Relaxed structures: P-3m1 BaMg2As2(0001) on Immm RbO(011)

8 cells of BaMg2As2(0001) on 7 of RbO(011), with [1-100] along [31-1]; the film is strained by −0.1% and −3.5% in the plane and +1.2% along its normal. The learned potential PET-MAD placed the film on the substrate, for up to three pairs of terminations. DFT then relaxed up to 6 Å on each side of the interface, with the rest of the substrate held and the rest of the film rigid, and the same atoms of each slab alone.

The interface (48 As, 24 Ba, 48 Mg, 56 O and 56 Rb atoms), relaxed in r2SCAN+rVV10:
232
Lattice="-6.21 -4.6033 0 10.3501 -13.8101 0 0 0 53.76" pbc="T T F"
Rb 4.127 -16.785 7.236
Rb 2.057 -12.182 7.236
Rb 6.197 -12.182 7.236
Rb -0.013 -7.579 7.236
Rb 4.127 -7.579 7.236
Rb -2.083 -2.975 7.236
Rb 2.057 -2.975 7.236
O 4.124 -13.958 7.792
O 8.264 -13.958 7.792
O -2.086 -9.355 7.792
O 2.054 -9.355 7.792
O 6.194 -9.355 7.792
O -4.156 -4.752 7.792
O -0.016 -4.752 7.792
O 4.123 -12.97 8.94
O 8.263 -12.97 8.94
O -2.087 -8.367 8.94
O 2.053 -8.367 8.94
O 6.193 -8.367 8.94
O -4.157 -3.763 8.94
O -0.017 -3.763 8.94
Rb 2.058 -14.766 9.482
Rb 6.199 -14.766 9.482
Rb -0.012 -10.162 9.482
Rb 4.128 -10.162 9.482
Rb -2.082 -5.559 9.482
Rb 2.058 -5.559 9.482
Rb -0.012 -0.956 9.482
Rb 4.14 -12.904 11.803
Rb 8.28 -12.904 11.803
Rb -2.07 -8.301 11.803
Rb 2.07 -8.301 11.803
Rb 6.21 -8.301 11.803
Rb -4.14 -3.698 11.803
Rb 0 -3.698 11.803
O 2.07 -14.71 12.34
O 6.21 -14.71 12.34
O 0 -10.106 12.34
O 4.14 -10.106 12.34
O -2.07 -5.503 12.34
O 2.07 -5.503 12.34
O 0 -0.9 12.34
O 4.14 -18.334 13.496
O 2.07 -13.73 13.496
O 6.21 -13.73 13.496
O 0 -9.127 13.496
O 4.14 -9.127 13.496
O -2.07 -4.524 13.496
O 2.07 -4.524 13.496
Rb 4.14 -15.536 14.032
Rb 2.07 -10.932 14.032
Rb 6.21 -10.932 14.032
Rb -4.14 -6.329 14.032
Rb 0 -6.329 14.032
Rb 4.14 -6.329 14.032
Rb -2.07 -1.725 14.032
Rb 4.14 -18.264 16.344
Rb 2.07 -13.661 16.344
Rb 6.21 -13.661 16.344
Rb 0 -9.058 16.344
Rb 4.14 -9.058 16.344
Rb -2.07 -4.454 16.344
Rb 2.07 -4.454 16.344
O 4.14 -15.466 16.881
O 2.07 -10.863 16.881
O 6.21 -10.863 16.881
O -4.14 -6.26 16.881
O 0 -6.26 16.881
O 4.14 -6.26 16.881
O -2.07 -1.656 16.881
O 4.14 -14.487 18.037
O 8.28 -14.487 18.037
O -2.07 -9.884 18.037
O 2.07 -9.884 18.037
O 6.21 -9.884 18.037
O -4.14 -5.28 18.037
O 0 -5.28 18.037
Rb -2.061 -7.123 18.511
Rb 2.05 -7.139 18.499
Rb 6.238 -16.244 18.599
Rb -0.034 -11.709 18.581
Rb 4.127 -11.672 18.594
Rb 8.28 -11.664 18.602
Rb 0.034 -2.432 18.617
Rb 0.062 -5.149 20.754
Rb -3.992 -5.035 20.848
Rb -2.132 -9.976 20.908
Rb 4.233 -14.396 20.978
Rb 8.515 -14.291 21
Rb 1.831 -10.024 21.054
Rb 6.101 -9.903 21.064
O 1.933 -7.145 21.147
O -2.013 -6.949 21.132
O 6.464 -16.052 21.484
O 4.019 -11.717 21.504
O 8.379 -11.585 21.475
O 0.266 -2.167 21.546
O -0.256 -11.852 21.623
O 1.94 -6.183 22.301
O -1.992 -5.973 22.271
O 2.151 -15.318 22.695
O 6.496 -15.145 22.684
O 0.272 -1.218 22.721
O 4.007 -10.884 22.755
O -0.281 -11.045 22.898
Rb -0.167 -7.845 22.877
Rb -1.782 -3.233 22.93
Rb 2.299 -3.242 22.884
Rb 4.397 -16.875 23.034
Rb 6.277 -12.478 23.015
Rb 3.67 -8.098 23.026
Rb 1.946 -12.677 23.072
Mg 2.164 -15.494 24.846
Mg 6.548 -15.149 24.845
Mg 0.441 -1.005 24.835
Mg -0.36 -11.654 24.939
Mg 4.061 -11.229 24.863
As 4.25 -13.961 25.61
As 8.573 -13.523 25.643
As 6.101 -9.774 25.639
Mg -1.305 -4.86 25.574
Mg 1.412 -7.99 25.73
As -3.686 -3.867 25.748
Mg -3.072 -8.771 25.779
As 1.748 -10.477 25.893
As 0.735 -3.288 26.004
As 3.512 -6.59 26.117
As -1.013 -7.269 26.167
Ba 4.409 -16.548 27.897
Ba 1.934 -13.098 27.931
Ba 6.277 -12.501 27.869
Ba -1.59 -2.121 28.029
Ba 3.834 -9.134 28.098
Ba -0.642 -9.737 28.226
Ba -3.424 -6.169 28.164
Ba 1.07 -5.637 28.282
As 2.112 -15.622 30.216
As 6.51 -15.047 30.216
As -0.476 -12.169 30.216
As 3.923 -11.594 30.216
As -3.063 -8.717 30.216
As 1.335 -8.142 30.216
As -5.651 -5.264 30.216
As -1.252 -4.689 30.216
Mg 4.169 -14.101 31.022
Mg 8.568 -13.526 31.022
Mg 1.582 -10.649 31.022
Mg 5.981 -10.073 31.022
Mg -1.006 -7.196 31.022
Mg 3.393 -6.621 31.022
Mg -3.593 -3.744 31.022
Mg 0.806 -3.168 31.022
Mg 2.124 -15.611 32.927
Mg 6.522 -15.035 32.927
Mg -0.464 -12.158 32.927
Mg 3.935 -11.583 32.927
Mg -3.051 -8.706 32.927
Mg 1.347 -8.13 32.927
Mg -5.639 -5.253 32.927
Mg -1.24 -4.678 32.927
As 4.18 -14.09 33.733
As 8.578 -13.515 33.733
As 1.592 -10.638 33.733
As 5.991 -10.062 33.733
As -0.995 -7.185 33.733
As 3.403 -6.61 33.733
As -3.583 -3.733 33.733
As 0.816 -3.157 33.733
Ba 4.439 -16.583 35.884
Ba 1.852 -13.13 35.884
Ba 6.251 -12.555 35.884
Ba -0.736 -9.678 35.884
Ba 3.663 -9.102 35.884
Ba -3.323 -6.225 35.884
Ba 1.075 -5.65 35.884
Ba -1.512 -2.197 35.884
As 2.112 -15.622 38.036
As 6.51 -15.047 38.036
As -0.476 -12.169 38.036
As 3.923 -11.594 38.036
As -3.063 -8.717 38.036
As 1.335 -8.142 38.036
As -5.651 -5.264 38.036
As -1.252 -4.689 38.036
Mg 4.169 -14.101 38.842
Mg 8.568 -13.526 38.842
Mg 1.582 -10.649 38.842
Mg 5.981 -10.073 38.842
Mg -1.006 -7.196 38.842
Mg 3.393 -6.621 38.842
Mg -3.593 -3.744 38.842
Mg 0.806 -3.168 38.842
Mg 2.124 -15.611 40.747
Mg 6.522 -15.035 40.747
Mg -0.464 -12.158 40.747
Mg 3.935 -11.583 40.747
Mg -3.051 -8.706 40.747
Mg 1.347 -8.13 40.747
Mg -5.639 -5.253 40.747
Mg -1.24 -4.678 40.747
As 4.18 -14.09 41.553
As 8.578 -13.515 41.553
As 1.592 -10.638 41.553
As 5.991 -10.062 41.553
As -0.995 -7.185 41.553
As 3.403 -6.61 41.553
As -3.583 -3.733 41.553
As 0.816 -3.157 41.553
Ba 4.428 -16.597 43.69
Ba 1.841 -13.145 43.69
Ba 6.239 -12.569 43.69
Ba -0.747 -9.692 43.69
Ba 3.652 -9.117 43.69
Ba -3.334 -6.24 43.69
Ba 1.064 -5.664 43.69
Ba -1.523 -2.212 43.69
As 2.103 -15.635 45.91
As 6.502 -15.059 45.91
As -0.484 -12.182 45.91
As 3.915 -11.607 45.91
As -3.072 -8.73 45.91
As 1.327 -8.154 45.91
As -5.659 -5.277 45.91
As -1.26 -4.702 45.91
Mg 4.159 -14.117 46.526
Mg 8.558 -13.542 46.526
Mg 1.572 -10.665 46.526
Mg 5.971 -10.089 46.526
Mg -1.016 -7.212 46.526
Mg 3.383 -6.637 46.526
Mg -3.603 -3.76 46.526
Mg 0.795 -3.184 46.526

The strained slab of P-3m1 BaMg2As2(0001) alone (48 As, 24 Ba and 48 Mg atoms), relaxed in r2SCAN+rVV10:
120
Lattice="-6.21 -4.6033 0 10.3501 -13.8101 0 0 0 34.56" pbc="T T F"
Mg 2.14 -15.585 6.64
Mg 6.538 -15.01 6.64
Mg -0.449 -12.133 6.638
Mg 3.95 -11.558 6.639
Mg -3.035 -8.681 6.638
Mg 1.363 -8.105 6.638
Mg -5.622 -5.228 6.638
Mg -1.224 -4.653 6.638
As 4.195 -14.068 7.261
As 8.594 -13.493 7.26
As 1.607 -10.616 7.259
As 6.006 -10.04 7.26
As -0.98 -7.163 7.26
As 3.419 -6.588 7.26
As -3.567 -3.711 7.259
As 0.832 -3.135 7.259
Ba 4.454 -16.563 9.476
Ba 1.866 -13.11 9.476
Ba 6.265 -12.535 9.476
Ba -0.721 -9.658 9.477
Ba 3.678 -9.083 9.475
Ba -3.308 -6.205 9.475
Ba 1.091 -5.63 9.477
Ba -1.497 -2.177 9.476
As 2.116 -15.618 11.612
As 6.514 -15.043 11.612
As -0.472 -12.166 11.612
As 3.927 -11.59 11.612
As -3.059 -8.713 11.612
As 1.339 -8.138 11.612
As -5.647 -5.261 11.612
As -1.248 -4.685 11.612
Mg 4.173 -14.097 12.418
Mg 8.572 -13.522 12.418
Mg 1.586 -10.645 12.418
Mg 5.985 -10.069 12.418
Mg -1.002 -7.192 12.418
Mg 3.397 -6.617 12.418
Mg -3.589 -3.74 12.418
Mg 0.81 -3.164 12.418
Mg 2.128 -15.607 14.323
Mg 6.526 -15.032 14.323
Mg -0.46 -12.154 14.323
Mg 3.939 -11.579 14.323
Mg -3.047 -8.702 14.323
Mg 1.351 -8.127 14.323
Mg -5.635 -5.249 14.323
Mg -1.236 -4.674 14.323
As 4.184 -14.086 15.129
As 8.582 -13.511 15.129
As 1.596 -10.634 15.129
As 5.995 -10.058 15.129
As -0.991 -7.181 15.129
As 3.407 -6.606 15.129
As -3.579 -3.729 15.129
As 0.82 -3.153 15.129
Ba 4.443 -16.579 17.28
Ba 1.856 -13.126 17.28
Ba 6.255 -12.551 17.28
Ba -0.732 -9.674 17.28
Ba 3.667 -9.098 17.28
Ba -3.319 -6.221 17.28
Ba 1.079 -5.646 17.28
Ba -1.508 -2.193 17.28
As 2.116 -15.618 19.432
As 6.514 -15.043 19.432
As -0.472 -12.166 19.432
As 3.927 -11.59 19.432
As -3.059 -8.713 19.432
As 1.339 -8.138 19.432
As -5.647 -5.261 19.432
As -1.248 -4.685 19.432
Mg 4.173 -14.097 20.238
Mg 8.572 -13.522 20.238
Mg 1.586 -10.645 20.238
Mg 5.985 -10.069 20.238
Mg -1.002 -7.192 20.238
Mg 3.397 -6.617 20.238
Mg -3.589 -3.74 20.238
Mg 0.81 -3.164 20.238
Mg 2.128 -15.607 22.143
Mg 6.526 -15.032 22.143
Mg -0.46 -12.154 22.143
Mg 3.939 -11.579 22.143
Mg -3.047 -8.702 22.143
Mg 1.351 -8.127 22.143
Mg -5.635 -5.249 22.143
Mg -1.236 -4.674 22.143
As 4.184 -14.086 22.949
As 8.582 -13.511 22.949
As 1.596 -10.634 22.949
As 5.995 -10.058 22.949
As -0.991 -7.181 22.949
As 3.407 -6.606 22.949
As -3.579 -3.729 22.949
As 0.82 -3.153 22.949
Ba 4.432 -16.593 25.086
Ba 1.845 -13.141 25.086
Ba 6.243 -12.565 25.086
Ba -0.743 -9.688 25.086
Ba 3.656 -9.113 25.086
Ba -3.33 -6.236 25.086
Ba 1.068 -5.66 25.086
Ba -1.519 -2.208 25.086
As 2.107 -15.631 27.306
As 6.506 -15.056 27.306
As -0.48 -12.178 27.306
As 3.919 -11.603 27.306
As -3.068 -8.726 27.306
As 1.331 -8.15 27.306
As -5.655 -5.273 27.306
As -1.256 -4.698 27.306
Mg 4.163 -14.113 27.922
Mg 8.562 -13.538 27.922
Mg 1.576 -10.661 27.922
Mg 5.974 -10.085 27.922
Mg -1.012 -7.208 27.922
Mg 3.387 -6.633 27.922
Mg -3.599 -3.756 27.922
Mg 0.799 -3.18 27.922
